Relaxed structures from a DFT study of the CsCl-type RuAl(110) / 4 atomic planes of rock-salt TiN(001) / CsCl-type RuAl(110) junction

They can include metastable forms and reference structures, such as a clean host or a free molecule. Learned potentials proposed many of the starting structures, and made any amorphous part.

The stack (Al70N40Ru70Ti40), relaxed in r2SCAN under constraints:
220
Lattice="4.2232 0 0 0 20.9745 0 0 0 42" pbc="T T F"
Ru 2.112 0 6.5
Al 0 1.498 6.5
Ru 2.112 2.996 6.5
Al 0 4.495 6.5
Ru 2.112 5.993 6.5
Al 0 7.491 6.5
Ru 2.112 8.989 6.5
Al 0 10.487 6.5
Ru 2.112 11.985 6.5
Al 0 13.484 6.5
Ru 2.112 14.982 6.5
Al 0 16.48 6.5
Ru 2.112 17.978 6.5
Al 0 19.476 6.5
Ru 0 0 8.605
Al 2.112 1.498 8.605
Ru 0 2.996 8.605
Al 2.112 4.495 8.605
Ru 0 5.993 8.605
Al 2.112 7.491 8.605
Ru 0 8.989 8.605
Al 2.112 10.487 8.605
Ru 0 11.985 8.605
Al 2.112 13.484 8.605
Ru 0 14.982 8.605
Al 2.112 16.48 8.605
Ru 0 17.978 8.605
Al 2.112 19.476 8.605
Al 0 1.457 10.738
Ru 2.111 2.944 10.703
Al 0 4.442 10.668
Ru 2.111 5.999 10.699
Al 0 7.553 10.665
Ru 2.111 9.025 10.699
Al 0 10.487 10.7
Ru 2.112 11.95 10.699
Al 0 13.422 10.665
Ru 2.112 14.976 10.699
Al 0 16.533 10.668
Ru 2.112 18.03 10.703
Al 0 19.517 10.738
Ru 2.112 0 10.778
Al 2.112 4.406 12.701
Ru 0 6.026 12.658
Al 2.112 7.612 12.739
Al 2.111 13.362 12.738
Ru 0 14.95 12.658
Al 2.111 16.57 12.702
Ru 0 2.956 12.837
Ru 0 18.019 12.838
Al 2.111 1.482 12.948
Ru 0 9.038 12.858
Al 2.112 10.487 12.905
Ru 0 11.936 12.857
Al 2.112 19.493 12.948
Ru 0 0 13.001
Al 0 4.588 14.633
Al 0 16.386 14.635
Ru 2.111 6.014 14.668
Al 0 7.444 14.714
Al 0 13.53 14.713
Ru 2.112 14.96 14.667
Al 0 1.622 14.996
Al 0 10.488 15.024
Al 0 19.353 14.997
Ru 2.112 3.261 15.182
Ru 2.111 8.892 15.215
Ru 2.112 12.084 15.214
Ru 2.111 17.714 15.184
Ru 2.112 0.001 15.358
Ti 2.112 6.263 16.914
Ti 2.112 14.716 16.913
Ti 2.112 2.03 17.328
N 2.112 4.128 17.315
N 2.111 8.378 17.304
Ti 2.112 10.489 17.262
N 2.112 12.601 17.303
N 2.112 16.85 17.315
Ti 2.112 18.949 17.328
Ti 0 4.13 17.402
N 0 6.274 17.404
Ti 0 8.394 17.377
N 0 10.489 17.422
Ti 0 12.585 17.377
N 0 14.706 17.403
Ti 0 16.849 17.403
Ti 0 0.002 17.477
N 2.112 0.002 17.455
N 0 2.052 17.524
N 0 18.927 17.524
Ti 2.112 8.336 19.414
N 0 8.38 19.42
N 2.112 10.489 19.439
N 0 12.599 19.42
Ti 2.112 12.643 19.414
N 0 0.002 19.542
N 2.112 2.106 19.542
N 0 4.191 19.469
Ti 2.112 4.218 19.465
Ti 0 6.279 19.466
N 2.112 6.277 19.493
Ti 0 10.489 19.466
Ti 0.001 14.7 19.466
N 2.112 14.701 19.493
N 0 16.787 19.469
Ti 2.112 16.76 19.465
N 2.112 18.873 19.542
Ti 2.112 0.002 19.562
Ti 0 2.1 19.579
Ti 0 18.878 19.579
Ti 0 8.391 21.537
Ti 0 12.588 21.537
N 2.112 4.214 21.623
N 0 6.3 21.648
N 2.112 8.386 21.575
N 0 10.489 21.575
Ti 2.112 10.489 21.554
N 2.112 12.593 21.575
N 0 14.679 21.648
N 2.112 16.765 21.623
Ti 0 0.002 21.65
N 2.112 0.002 21.677
N 0 2.112 21.697
Ti 2.112 2.156 21.703
Ti 0.001 4.212 21.65
Ti 2.112 6.273 21.652
Ti 2.112 14.705 21.652
Ti 0 16.766 21.65
Ti 2.112 18.823 21.703
N 0 18.867 21.697
N 0 8.44 23.593
Ti 0 10.489 23.64
N 0 12.539 23.592
N 0 0.002 23.695
Ti 0 2.098 23.74
N 0.001 4.218 23.713
Ti 0 6.362 23.714
N 2.112 10.489 23.662
Ti 0.001 14.617 23.714
N 0.001 16.761 23.713
Ti 0 18.881 23.74
N 2.112 2.114 23.813
N 2.112 6.363 23.802
Ti 2.112 8.461 23.789
Ti 2.112 12.517 23.789
N 2.112 14.616 23.802
N 2.112 18.865 23.813
Ti 2.112 0.002 23.854
Ti 2.112 4.229 24.204
Ti 2.112 16.75 24.203
Ru 2.112 10.489 25.759
Ru 2.112 1.598 25.902
Ru 2.111 7.228 25.933
Ru 2.112 13.749 25.934
Ru 2.111 19.38 25.902
Al 0 0.002 26.093
Al 0 8.867 26.12
Al 0 12.11 26.121
Al 0 3.044 26.404
Ru 2.112 4.474 26.45
Ru 2.111 16.503 26.45
Al 0 17.933 26.403
Al 0 5.901 26.483
Al 0 15.076 26.483
Ru 0 10.489 28.116
Al 2.112 0.002 28.212
Al 2.112 9.007 28.169
Al 2.111 11.97 28.169
Ru 0 1.451 28.26
Ru 0 7.533 28.279
Ru 0 13.445 28.279
Ru 0 19.527 28.26
Al 2.111 2.877 28.378
Al 2.111 6.084 28.415
Al 2.112 14.894 28.415
Al 2.112 18.101 28.378
Ru 0 4.464 28.459
Ru 0 16.514 28.459
Ru 2.112 10.489 30.339
Al 0 0.002 30.417
Ru 2.112 1.464 30.419
Ru 2.112 4.49 30.418
Al 0 6.047 30.449
Ru 2.112 7.545 30.414
Al 0 9.032 30.379
Al 0 11.946 30.379
Ru 2.111 13.433 30.414
Al 0 14.931 30.449
Ru 2.111 16.487 30.418
Ru 2.111 19.513 30.418
Al 0 2.936 30.453
Al 0 18.042 30.453
Al 2.112 0.002 32.513
Ru 0 1.5 32.513
Al 2.112 2.998 32.513
Ru 0 4.496 32.513
Al 2.112 5.994 32.513
Ru 0 7.492 32.513
Al 2.112 8.991 32.513
Ru 0 10.489 32.513
Al 2.112 11.987 32.513
Ru 0 13.485 32.513
Al 2.112 14.983 32.513
Ru 0 16.482 32.513
Al 2.112 17.98 32.513
Ru 0 19.478 32.513
Al 0 0.002 34.618
Ru 2.112 1.5 34.618
Al 0 2.998 34.618
Ru 2.112 4.496 34.618
Al 0 5.994 34.618
Ru 2.112 7.492 34.618
Al 0 8.991 34.618
Ru 2.112 10.489 34.618
Al 0 11.987 34.618
Ru 2.112 13.485 34.618
Al 0 14.983 34.618
Ru 2.112 16.482 34.618
Al 0 17.98 34.618
Ru 2.112 19.478 34.618

The stack (Al70N40Ru70Ti40), relaxed in r2SCAN under constraints:
220
Lattice="4.2232 0 0 0 20.9745 0 0 0 42" pbc="T T F"
Ru 2.112 0 6.5
Al 0 1.498 6.5
Ru 2.112 2.996 6.5
Al 0 4.495 6.5
Ru 2.112 5.993 6.5
Al 0 7.491 6.5
Ru 2.112 8.989 6.5
Al 0 10.487 6.5
Ru 2.112 11.985 6.5
Al 0 13.484 6.5
Ru 2.112 14.982 6.5
Al 0 16.48 6.5
Ru 2.112 17.978 6.5
Al 0 19.476 6.5
Ru 0 0 8.605
Al 2.112 1.498 8.605
Ru 0 2.996 8.605
Al 2.112 4.495 8.605
Ru 0 5.993 8.605
Al 2.112 7.491 8.605
Ru 0 8.989 8.605
Al 2.112 10.487 8.605
Ru 0 11.985 8.605
Al 2.112 13.484 8.605
Ru 0 14.982 8.605
Al 2.112 16.48 8.605
Ru 0 17.978 8.605
Al 2.112 19.476 8.605
Al 0.001 1.447 10.667
Ru 2.112 3.004 10.699
Al 0.001 4.556 10.666
Ru 2.112 6.029 10.697
Al 0.001 7.49 10.699
Ru 2.113 8.952 10.696
Al 0.001 10.427 10.666
Ru 2.113 11.979 10.701
Al 0.001 13.533 10.67
Ru 2.113 15.034 10.7
Al 0.001 16.519 10.737
Al 0.001 19.432 10.735
Ru 2.112 20.919 10.697
Ru 2.113 17.976 10.773
Al 2.114 1.405 12.688
Ru 0.002 3.03 12.66
Al 2.114 4.618 12.737
Al 2.113 10.361 12.736
Ru 0.002 11.95 12.665
Al 2.113 13.575 12.697
Ru 0.002 15.022 12.834
Ru 0.002 20.927 12.827
Ru 0.002 6.043 12.857
Al 2.114 7.491 12.908
Ru 0.002 8.937 12.855
Al 2.113 19.455 12.947
Al 2.114 16.494 12.951
Ru 0.002 17.974 12.994
Al 0.002 1.582 14.624
Al 0.002 13.394 14.637
Ru 2.114 3.008 14.652
Al 0.002 4.448 14.717
Al 0.002 10.525 14.721
Ru 2.114 11.963 14.654
Al 0.003 7.494 15.036
Al 0.002 16.35 15.007
Al 0.003 19.594 14.997
Ru 2.115 0.254 15.138
Ru 2.114 5.894 15.201
Ru 2.114 9.085 15.2
Ru 2.113 14.715 15.162
Ru 2.114 17.975 15.336
Ti 2.115 3.269 16.896
Ti 2.115 11.71 16.898
N 2.115 1.132 17.294
N 2.115 5.389 17.288
Ti 2.115 7.505 17.253
N 2.115 9.608 17.309
N 2.115 13.845 17.308
Ti 2.115 15.946 17.328
Ti 2.115 20.006 17.278
Ti 0.003 1.13 17.384
N 0.003 3.282 17.353
Ti 0.004 5.409 17.352
N 0.003 7.499 17.394
Ti 0.003 9.589 17.369
N 0.003 11.704 17.369
Ti 0.004 13.849 17.404
Ti 0.004 17.973 17.437
N 2.115 17.977 17.442
N 0.003 15.932 17.472
N 0.004 20.022 17.461
Ti 0.003 3.281 19.38
N 2.115 3.282 19.422
N 0.004 5.387 19.413
Ti 2.115 5.353 19.407
Ti 0.004 7.498 19.436
N 2.115 7.496 19.406
N 0.003 9.602 19.444
Ti 0.004 11.701 19.404
N 0.003 1.19 19.451
Ti 2.115 1.197 19.497
Ti 2.115 9.645 19.472
N 2.115 11.699 19.458
Ti 2.115 13.749 19.504
N 0.004 13.788 19.475
Ti 0.004 15.88 19.524
N 2.115 15.881 19.49
N 0.003 17.982 19.542
Ti 0.003 20.08 19.495
N 2.115 20.079 19.481
Ti 2.115 17.999 19.57
Ti 0.004 5.376 21.504
N 2.115 5.392 21.532
Ti 2.115 7.495 21.549
Ti 0.004 1.203 21.577
N 2.115 1.21 21.623
N 0.004 3.296 21.593
Ti 2.115 3.295 21.578
N 0.003 7.494 21.583
Ti 0.003 9.625 21.569
N 2.115 9.587 21.598
N 0.003 11.675 21.615
Ti 0.003 13.73 21.6
N 2.115 13.773 21.629
Ti 2.115 15.877 21.637
Ti 2.115 11.673 21.669
N 0.003 15.879 21.668
Ti 0.003 18.022 21.666
N 2.115 17.988 21.661
N 0.003 20.093 21.651
Ti 2.115 20.094 21.694
N 2.114 3.352 23.613
N 0.004 5.397 23.631
Ti 2.115 5.401 23.636
N 2.115 7.442 23.601
Ti 2.115 1.27 23.69
Ti 0.003 7.428 23.746
Ti 2.115 9.525 23.669
N 2.114 11.671 23.704
Ti 2.115 13.785 23.704
N 2.114 15.875 23.679
Ti 2.115 17.966 23.722
N 2.115 20.093 23.721
N 0.003 1.267 23.78
Ti 0.003 3.368 23.794
N 0.003 9.529 23.765
N 0.003 13.766 23.763
Ti 0.003 15.868 23.821
N 0.003 17.985 23.786
Ti 0.003 11.664 24.174
Ti 0.003 20.106 24.179
Ru 0.001 5.394 25.737
Ru 0 2.14 25.934
Ru 0.002 8.654 25.913
Ru 0.001 14.285 25.873
Ru 0.001 17.475 25.874
Al 2.113 15.875 26.037
Al 2.112 3.774 26.075
Al 2.113 7.018 26.068
Al 2.112 0.81 26.448
Al 2.112 9.973 26.438
Ru 0 11.404 26.418
Al 2.112 12.842 26.351
Al 2.112 18.919 26.358
Ru 0.001 20.359 26.423
Al 0 3.912 28.126
Ru 2.111 5.393 28.08
Al 0 6.873 28.123
Ru 2.111 2.44 28.246
Ru 2.112 8.345 28.24
Ru 2.111 14.43 28.218
Al 0 15.876 28.166
Ru 2.111 17.323 28.217
Al 0 13.005 28.337
Al 4.223 18.748 28.337
Al 4.223 0.988 28.385
Al 0 9.792 28.377
Ru 2.112 11.417 28.408
Ru 2.111 20.337 28.414
Al 2.11 3.934 30.339
Ru 4.221 5.39 30.3
Al 2.11 6.847 30.337
Al 2.11 0.945 30.407
Ru 4.222 2.447 30.377
Ru 4.221 8.332 30.374
Al 2.11 9.834 30.404
Ru 4.221 11.388 30.373
Al 2.11 12.939 30.407
Ru 4.221 14.413 30.378
Al 2.11 15.875 30.374
Ru 4.222 17.337 30.377
Al 2.11 18.81 30.408
Ru 4.222 20.362 30.375
Al 4.22 0.892 32.469
Ru 2.108 2.391 32.469
Al 4.22 3.889 32.469
Ru 2.108 5.387 32.469
Al 4.22 6.885 32.469
Ru 2.108 8.383 32.469
Al 4.22 9.882 32.469
Ru 2.108 11.38 32.469
Al 4.22 12.878 32.469
Ru 2.108 14.376 32.469
Al 4.22 15.874 32.469
Ru 2.108 17.372 32.469
Al 4.22 18.871 32.469
Ru 2.108 20.369 32.469
Al 2.108 0.892 34.574
Ru 4.22 2.391 34.574
Al 2.108 3.889 34.574
Ru 4.22 5.387 34.574
Al 2.108 6.885 34.574
Ru 4.22 8.383 34.574
Al 2.108 9.882 34.574
Ru 4.22 11.38 34.574
Al 2.108 12.878 34.574
Ru 4.22 14.376 34.574
Al 2.108 15.874 34.574
Ru 4.22 17.372 34.574
Al 2.108 18.871 34.574
Ru 4.22 20.369 34.574

The stack (Al70N40Ru70Ti40), relaxed in r2SCAN under constraints:
220
Lattice="4.2232 0 0 0 20.9745 0 0 0 42" pbc="T T F"
Ru 2.112 0 6.5
Al 0 1.498 6.5
Ru 2.112 2.996 6.5
Al 0 4.495 6.5
Ru 2.112 5.993 6.5
Al 0 7.491 6.5
Ru 2.112 8.989 6.5
Al 0 10.487 6.5
Ru 2.112 11.985 6.5
Al 0 13.484 6.5
Ru 2.112 14.982 6.5
Al 0 16.48 6.5
Ru 2.112 17.978 6.5
Al 0 19.476 6.5
Ru 0 0 8.605
Al 2.112 1.498 8.605
Ru 0 2.996 8.605
Al 2.112 4.495 8.605
Ru 0 5.993 8.605
Al 2.112 7.491 8.605
Ru 0 8.989 8.605
Al 2.112 10.487 8.605
Ru 0 11.985 8.605
Al 2.112 13.484 8.605
Ru 0 14.982 8.605
Al 2.112 16.48 8.605
Ru 0 17.978 8.605
Al 2.112 19.476 8.605
Ru 2.112 0.053 10.698
Al 0 1.543 10.734
Al 0 4.457 10.74
Ru 2.111 5.943 10.705
Al 0 7.44 10.67
Ru 2.111 8.995 10.7
Al 0 10.548 10.667
Ru 2.111 12.02 10.701
Al 0 13.483 10.703
Ru 2.112 14.946 10.702
Al 0 16.416 10.664
Ru 2.112 17.97 10.697
Al 0 19.525 10.667
Ru 2.111 2.999 10.776
Al 2.112 7.404 12.708
Ru 0 9.02 12.664
Al 2.112 10.606 12.741
Al 2.111 16.359 12.747
Ru 0 17.937 12.659
Al 2.111 19.563 12.691
Ru 0 0.047 12.826
Ru 0 5.957 12.842
Al 2.112 1.519 12.942
Al 2.111 4.482 12.949
Ru 0 12.031 12.862
Al 2.111 13.482 12.908
Ru 0 14.932 12.862
Ru 0 3 12.998
Al 0 7.586 14.648
Al 0 19.389 14.607
Ru 2.111 9.013 14.676
Al 0 10.439 14.724
Al 0 16.528 14.724
Ru 2.112 17.968 14.666
Al 0 1.375 14.995
Al 0 4.62 14.995
Al 4.223 13.472 15.021
Ru 2.112 6.257 15.191
Ru 2.111 11.88 15.227
Ru 2.111 15.069 15.222
Ru 2.111 20.71 15.162
Ru 2.111 3.002 15.352
Ti 2.111 9.239 16.925
Ti 2.111 17.661 16.921
Ti 2.111 0.97 17.307
Ti 2.111 5.024 17.334
N 2.111 7.119 17.341
N 2.111 11.346 17.329
Ti 2.111 13.447 17.275
N 2.111 15.552 17.293
N 2.111 19.841 17.256
N 2.111 2.996 17.448
Ti 4.223 7.118 17.432
N 4.223 9.249 17.434
Ti 4.223 11.363 17.412
N 4.222 13.451 17.446
Ti 4.223 15.53 17.356
N 0 17.655 17.353
Ti 4.223 19.837 17.352
N 4.223 0.945 17.487
Ti 0 2.998 17.468
N 4.223 5.042 17.537
N 0 15.567 19.407
Ti 2.111 15.609 19.381
Ti 0 17.669 19.409
N 2.111 17.674 19.379
Ti 2.111 19.73 19.397
N 0 19.762 19.404
Ti 0 0.883 19.538
N 2.111 0.878 19.508
N 0 2.98 19.535
Ti 2.111 7.192 19.496
N 4.222 7.169 19.499
N 2.111 9.256 19.546
Ti 4.222 9.259 19.501
Ti 2.111 11.315 19.457
N 4.223 11.355 19.458
N 2.111 13.461 19.468
Ti 4.223 13.46 19.498
Ti 2.111 2.988 19.554
N 2.111 5.085 19.555
Ti 4.223 5.078 19.599
N 2.111 15.575 21.519
N 2.112 19.741 21.541
Ti 4.223 2.961 21.648
N 2.111 11.375 21.616
Ti 4.223 11.379 21.579
Ti 2.111 13.511 21.62
N 4.223 13.482 21.62
Ti 4.223 15.572 21.551
N 0 17.658 21.572
Ti 2.111 17.662 21.58
Ti 4.223 19.742 21.561
Ti 2.111 0.819 21.667
N 0 0.858 21.661
N 2.111 2.966 21.672
Ti 2.111 5.113 21.722
N 4.223 5.074 21.721
Ti 0 7.179 21.686
N 2.111 7.178 21.653
Ti 2.111 9.241 21.702
N 4.223 9.275 21.683
N 2.111 17.654 23.547
N 0 11.417 23.632
N 4.223 15.568 23.635
Ti 0 0.828 23.72
N 0 2.925 23.689
N 4.223 7.185 23.743
Ti 4.223 9.333 23.747
N 2.111 13.516 23.732
Ti 4.223 13.5 23.681
Ti 0 17.652 23.657
N 0 19.737 23.654
N 2.111 0.82 23.764
Ti 0 5.03 23.761
N 2.111 9.321 23.827
Ti 2.111 11.433 23.826
Ti 2.111 2.913 23.861
N 2.112 5.037 23.852
Ti 2.111 15.613 24.066
Ti 2.111 19.684 24.09
Ti 2.111 7.184 24.246
Ru 2.111 13.214 25.834
Ru 2.111 1.125 25.86
Ru 2.111 4.358 25.946
Ru 2.11 9.993 25.919
Al 0 2.736 26.121
Al 4.222 11.615 26.121
Al 4.222 14.763 26.31
Ru 2.111 16.273 26.34
Al 4.223 20.559 26.333
Ru 2.111 19.052 26.361
Al 4.222 5.747 26.481
Ru 2.111 7.175 26.492
Al 4.222 8.605 26.468
Al 4.222 17.663 26.516
Ru 4.223 1.209 28.234
Al 2.111 2.669 28.225
Al 2.111 11.682 28.218
Ru 4.222 13.143 28.223
Ru 0 4.13 28.303
Ru 4.222 10.219 28.296
Al 2.11 14.606 28.297
Al 2.111 20.721 28.311
Al 2.111 5.567 28.437
Al 2.111 8.787 28.43
Ru 4.222 16.118 28.442
Ru 4.222 7.179 28.495
Al 2.111 17.656 28.524
Ru 4.222 19.201 28.452
Ru 2.111 1.198 30.419
Al 4.222 2.661 30.44
Al 4.223 11.69 30.436
Ru 2.111 13.153 30.412
Ru 2.111 4.134 30.458
Al 4.222 5.619 30.489
Ru 2.111 7.177 30.457
Al 4.223 8.734 30.489
Ru 2.111 10.218 30.454
Al 4.223 14.605 30.463
Ru 2.111 16.121 30.48
Al 4.222 17.658 30.504
Ru 2.111 19.199 30.48
Al 4.222 20.719 30.467
Ru 4.222 1.182 32.557
Al 2.111 2.68 32.557
Ru 4.222 4.179 32.557
Al 2.111 5.677 32.557
Ru 4.222 7.175 32.557
Al 2.111 8.673 32.557
Ru 4.222 10.171 32.557
Al 2.111 11.67 32.557
Ru 4.222 13.168 32.557
Al 2.111 14.666 32.557
Ru 4.222 16.164 32.557
Al 2.111 17.662 32.557
Ru 4.222 19.16 32.557
Al 2.111 20.659 32.557
Ru 2.111 1.182 34.662
Al 4.222 2.68 34.662
Ru 2.111 4.179 34.662
Al 4.222 5.677 34.662
Ru 2.111 7.175 34.662
Al 4.222 8.673 34.662
Ru 2.111 10.171 34.662
Al 4.222 11.67 34.662
Ru 2.111 13.168 34.662
Al 4.222 14.666 34.662
Ru 2.111 16.164 34.662
Al 4.222 17.662 34.662
Ru 2.111 19.16 34.662
Al 4.222 20.659 34.662

The stack (Al69N40Ru69Ti40), relaxed in r2SCAN under constraints:
218
Lattice="4.2232 0 0 0 20.9745 0 0 0 42" pbc="T T F"
Ru 2.112 0 6.5
Al 0 1.498 6.5
Ru 2.112 2.996 6.5
Al 0 4.495 6.5
Ru 2.112 5.993 6.5
Al 0 7.491 6.5
Ru 2.112 8.989 6.5
Al 0 10.487 6.5
Ru 2.112 11.985 6.5
Al 0 13.484 6.5
Ru 2.112 14.982 6.5
Al 0 16.48 6.5
Ru 2.112 17.978 6.5
Al 0 19.476 6.5
Ru 0 0 8.605
Al 2.112 1.498 8.605
Ru 0 2.996 8.605
Al 2.112 4.495 8.605
Ru 0 5.993 8.605
Al 2.112 7.491 8.605
Ru 0 8.989 8.605
Al 2.112 10.487 8.605
Ru 0 11.985 8.605
Al 2.112 13.484 8.605
Ru 0 14.982 8.605
Al 2.112 16.48 8.605
Ru 0 17.978 8.605
Al 2.112 19.476 8.605
Al 0 13.433 10.625
Al 0 1.417 10.654
Ru 2.111 2.988 10.682
Al 0 4.565 10.655
Ru 2.111 6.038 10.713
Al 4.223 10.443 10.731
Ru 2.111 11.943 10.682
Ru 2.112 15.019 10.709
Al 0.001 16.582 10.653
Al 0 19.452 10.74
Ru 2.112 20.927 10.71
Al 0 7.52 10.758
Ru 2.111 8.981 10.75
Ru 2.112 17.997 10.762
Ru 0 2.978 12.636
Ru 0 15.064 12.609
Al 2.111 1.462 12.735
Al 2.111 4.508 12.715
Al 2.111 13.468 12.653
Ru 4.223 11.986 12.791
Ru 4.223 5.998 12.871
Al 2.111 7.494 12.924
Al 2.111 10.499 12.869
Al 2.112 16.5 12.897
Al 2.112 19.467 12.918
Ru 0 20.938 12.865
Ru 4.223 8.998 12.987
Ru 0 17.919 13.011
Al 0 13.629 14.487
Al 0 1.629 14.627
Al 4.222 4.32 14.602
Al 0 10.708 14.942
Al 4.223 7.361 14.997
Ru 4.222 16.006 14.993
Al 4.222 19.548 15.006
Ru 2.111 0.345 15.143
Ru 2.111 12.471 15.068
Ru 2.111 17.814 15.129
Ru 2.111 5.513 15.174
Ru 2.111 9.096 15.218
Ti 2.111 15.434 16.837
Ti 2.111 2.875 16.912
N 4.223 2.876 17.045
N 4.222 15.454 17.034
Ti 2.111 11.156 17.124
N 2.111 13.299 17.065
Ti 4.223 13.267 17.098
Ti 0 17.609 17.12
Ti 2.111 19.648 17.113
N 2.111 0.773 17.172
Ti 4.223 0.751 17.161
N 2.111 4.978 17.186
Ti 4.222 5.007 17.193
Ti 2.111 7.089 17.176
N 4.223 7.084 17.213
N 0 11.171 17.223
N 2.111 17.543 17.156
N 4.223 19.656 17.161
N 2.111 9.125 17.284
Ti 4.222 9.119 17.257
N 2.111 2.861 19.149
Ti 0 15.425 19.101
N 2.111 15.419 19.096
N 0 0.772 19.245
Ti 0 2.864 19.191
N 0 13.333 19.2
Ti 2.111 13.331 19.247
N 0 17.528 19.199
Ti 2.111 17.498 19.208
Ti 0 19.648 19.24
N 2.111 19.639 19.204
Ti 2.111 0.797 19.275
Ti 2.111 4.926 19.294
N 4.223 4.946 19.279
N 2.111 7.045 19.287
Ti 4.223 7.039 19.319
N 4.223 9.142 19.346
N 2.111 11.238 19.262
Ti 4.222 11.239 19.272
Ti 2.111 9.155 19.374
N 0 15.435 21.315
Ti 2.112 15.432 21.312
Ti 0 17.518 21.292
N 2.111 17.532 21.308
Ti 2.111 19.636 21.334
Ti 0 0.788 21.371
N 2.111 0.756 21.384
N 0 2.841 21.387
Ti 2.111 2.84 21.447
Ti 0 4.896 21.409
N 2.112 4.933 21.408
Ti 2.111 7.036 21.426
N 4.223 11.263 21.421
Ti 0 13.339 21.35
N 2.111 13.35 21.369
N 4.223 19.632 21.375
N 4.223 7.044 21.46
Ti 0 9.187 21.462
N 2.111 9.154 21.454
Ti 2.111 11.266 21.467
N 2.111 15.486 23.344
Ti 2.111 13.422 23.437
N 0 17.532 23.409
Ti 2.111 17.533 23.399
N 2.111 19.578 23.39
Ti 2.111 0.69 23.451
N 2.111 2.835 23.477
Ti 2.111 4.953 23.483
N 2.111 7.043 23.471
Ti 2.111 9.134 23.509
N 2.112 11.271 23.491
N 0 13.414 23.538
Ti 0 19.564 23.532
N 4.222 0.694 23.554
N 0 4.931 23.552
Ti 0 7.039 23.611
N 0 9.159 23.578
Ti 0 15.506 23.558
Ti 0 2.828 23.961
Ti 0 11.287 23.963
Ru 4.222 17.518 25.51
Ru 4.222 5.442 25.655
Ru 0 8.637 25.663
Ru 4.221 14.273 25.688
Ru 0 20.784 25.703
Al 2.111 7.036 25.825
Al 2.111 15.909 25.865
Al 2.111 19.147 25.852
Al 2.111 3.995 26.132
Al 2.111 1.131 26.226
Ru 4.222 2.56 26.202
Al 2.111 10.077 26.152
Ru 4.223 11.512 26.207
Al 2.111 12.937 26.213
Al 4.223 16.042 27.911
Ru 2.111 17.525 27.863
Al 4.222 19.004 27.907
Ru 2.111 5.587 27.999
Al 4.222 7.034 27.953
Ru 2.111 8.482 28.005
Ru 2.111 14.568 28.021
Ru 2.111 20.476 28.025
Al 4.223 4.164 28.12
Al 4.222 9.909 28.128
Al 4.223 0.951 28.164
Ru 2.111 2.577 28.195
Ru 2.111 11.503 28.199
Al 4.222 13.123 28.161
Al 2.111 16.066 30.121
Ru 4.222 17.524 30.083
Al 2.111 18.981 30.122
Al 2.111 0.993 30.189
Ru 4.222 2.548 30.159
Al 2.111 4.101 30.193
Ru 4.222 5.574 30.162
Al 2.111 7.035 30.159
Ru 4.222 8.497 30.164
Al 2.111 9.972 30.193
Ru 4.223 11.525 30.16
Al 2.111 13.083 30.191
Ru 4.223 14.581 30.158
Ru 4.222 20.466 30.158
Al 4.222 1.044 32.254
Ru 2.111 2.543 32.254
Al 4.222 4.041 32.254
Ru 2.111 5.539 32.254
Al 4.222 7.037 32.254
Ru 2.111 8.535 32.254
Al 4.222 10.033 32.254
Ru 2.111 11.532 32.254
Al 4.222 13.03 32.254
Ru 2.111 14.528 32.254
Al 4.222 16.026 32.254
Ru 2.111 17.524 32.254
Al 4.222 19.022 32.254
Ru 2.111 20.521 32.254
Al 2.111 1.044 34.359
Ru 4.222 2.543 34.359
Al 2.111 4.041 34.359
Ru 4.222 5.539 34.359
Al 2.111 7.037 34.359
Ru 4.222 8.535 34.359
Al 2.111 10.033 34.359
Ru 4.222 11.532 34.359
Al 2.111 13.03 34.359
Ru 4.222 14.528 34.359
Al 2.111 16.026 34.359
Ru 4.222 17.524 34.359
Al 2.111 19.022 34.359
Ru 4.222 20.521 34.359
